Relaxed point defects in Se2Bi6S5Te4Zn2 (P3m1)

Each is one defect in a periodic cell, named by the atoms that it adds and removes. Nearby atoms may have rearranged, and its site needn't be the most stable one. Unless it was free, the lattice is the bulk crystal's, which may come from another functional.

One Zn vacancy (Bi42S35Se14Te28Zn13), relaxed in r2SCAN+rVV10:
132
Lattice="-10.2751 -3.5594 0 8.2201 -7.1188 0 0 0 36.552" pbc="T T T"
Se -8.326 -4.717 0.007
Se -4.239 -4.705 0.038
Se 4.015 -4.697 0.043
Se -2.185 -1.161 0.009
Bi -0.099 -7.058 1.508
Bi 8.106 -7.064 1.524
Bi -2.129 -3.513 1.546
Bi -4.181 -7.099 1.588
Bi 3.981 -7.148 1.565
Bi -6.311 -3.511 1.562
Bi 1.914 -3.495 1.556
S -0.11 -2.338 3.349
S -0.115 -9.45 3.365
S -6.27 -5.897 3.39
S -2.151 -5.903 3.371
S 1.944 -5.905 3.39
S 6.07 -5.887 3.368
S -4.205 -2.32 3.367
Bi 1.95 -8.262 5.148
Bi 4.004 -4.709 5.14
Bi -2.154 -8.273 5.153
Bi -8.314 -4.705 5.157
Bi -4.211 -4.717 5.159
Bi -0.095 -4.717 5.159
Bi -2.157 -1.149 5.173
Te -4.211 -7.084 6.996
Te -0.097 -7.084 7.005
Te 4.008 -7.084 7
Te 8.125 -7.08 7.009
Te -6.264 -3.527 6.999
Te -2.152 -3.524 7.004
Te 1.959 -3.525 6.998
Te -0.011 -9.489 10.172
Te -6.177 -5.93 10.173
Te -2.067 -5.929 10.172
Te 2.044 -5.93 10.173
Te 6.153 -5.929 10.172
Te -4.122 -2.371 10.172
Te -0.011 -2.37 10.171
Bi -2.065 -8.303 12.007
Bi 2.046 -8.303 12.008
Bi -8.23 -4.744 12.008
Bi -4.12 -4.744 12.008
Bi -0.01 -4.743 12.007
Bi 4.1 -4.744 12.008
Bi -2.065 -1.185 12.006
S -4.116 -7.118 13.811
S -0.006 -7.118 13.809
S 4.105 -7.12 13.81
S 8.214 -7.118 13.809
S -6.17 -3.56 13.811
S -2.06 -3.558 13.81
S 2.049 -3.558 13.811
Bi -0.001 -9.493 15.593
Bi -6.166 -5.934 15.598
Bi -2.056 -5.934 15.594
Bi 2.054 -5.934 15.594
Bi 6.164 -5.934 15.595
Bi -4.111 -2.375 15.595
Bi -0.001 -2.374 15.595
Te -2.053 -8.307 17.433
Te 2.055 -8.308 17.433
Te -8.221 -4.746 17.436
Te -4.109 -4.749 17.436
Te 0.001 -4.748 17.434
Te 4.11 -4.75 17.436
Te -2.055 -1.188 17.436
Te -4.016 -7.167 20.599
Te 4.193 -7.153 20.625
Te 0.091 -7.148 20.597
Te -10.197 -3.589 20.618
Te -6.075 -3.59 20.6
Te -1.969 -3.591 20.604
Te 2.139 -3.586 20.599
Bi 0.092 -9.522 22.435
Bi -6.075 -5.969 22.424
Bi -1.963 -5.968 22.446
Bi 2.135 -5.96 22.447
Bi 6.261 -5.963 22.463
Bi -4.017 -2.402 22.455
Bi 0.081 -2.416 22.456
S 2.162 -8.316 24.237
S -8.101 -4.794 24.213
S -1.971 -8.332 24.25
S -3.99 -4.809 24.268
S 0.058 -4.767 24.257
S 4.182 -4.765 24.27
S -1.971 -1.246 24.25
Bi 4.149 -7.145 26.021
Bi -10.123 -3.597 25.998
Bi -6.118 -3.615 26.037
Bi -3.991 -7.08 26.069
Bi 0.094 -7.15 26.093
Bi -1.939 -3.628 26.067
Bi 2.196 -3.629 26.072
Se 6.323 -6.012 27.517
Se 0.109 -9.534 27.611
Se -6.095 -5.944 27.63
Se -4.051 -2.394 27.574
Se 0.094 -2.389 27.613
Se -1.945 -5.985 27.669
Se 2.153 -5.964 27.651
Zn 6.401 -6.208 30.136
S 4.603 -4.789 30.226
S -4.076 -4.74 30.255
Zn -4.38 -2.471 30.277
Zn -0.192 -2.269 30.386
S -1.637 -9.423 30.612
S 2.213 -8.085 30.608
S -0.197 -4.524 30.609
S -8.896 -4.186 30.682
S -2.278 -1.29 30.683
Zn -4.872 -6.562 31.387
Zn 3.625 -6.477 31.406
Zn -2.251 -4.271 31.542
Zn 0.52 -5.091 32.719
Zn 1.597 -8.584 32.777
Zn -1.659 -8.784 32.964
Zn -8.538 -4.776 33.101
Zn -2.222 -1.04 33.16
S -0.078 -7.192 33.549
S -4.254 -6.85 33.526
S 2.033 -3.547 33.472
S 4.059 -6.843 33.6
S -6.566 -3.576 33.633
S -2.483 -3.394 33.615
Zn -4.499 -4.5 33.856
Zn 4.084 -4.523 33.93
S -0.182 -0.107 33.907
Se 1.953 -8.284 36.527
Se -2.166 -8.245 36.533
Se -0.1 -4.687 36.508
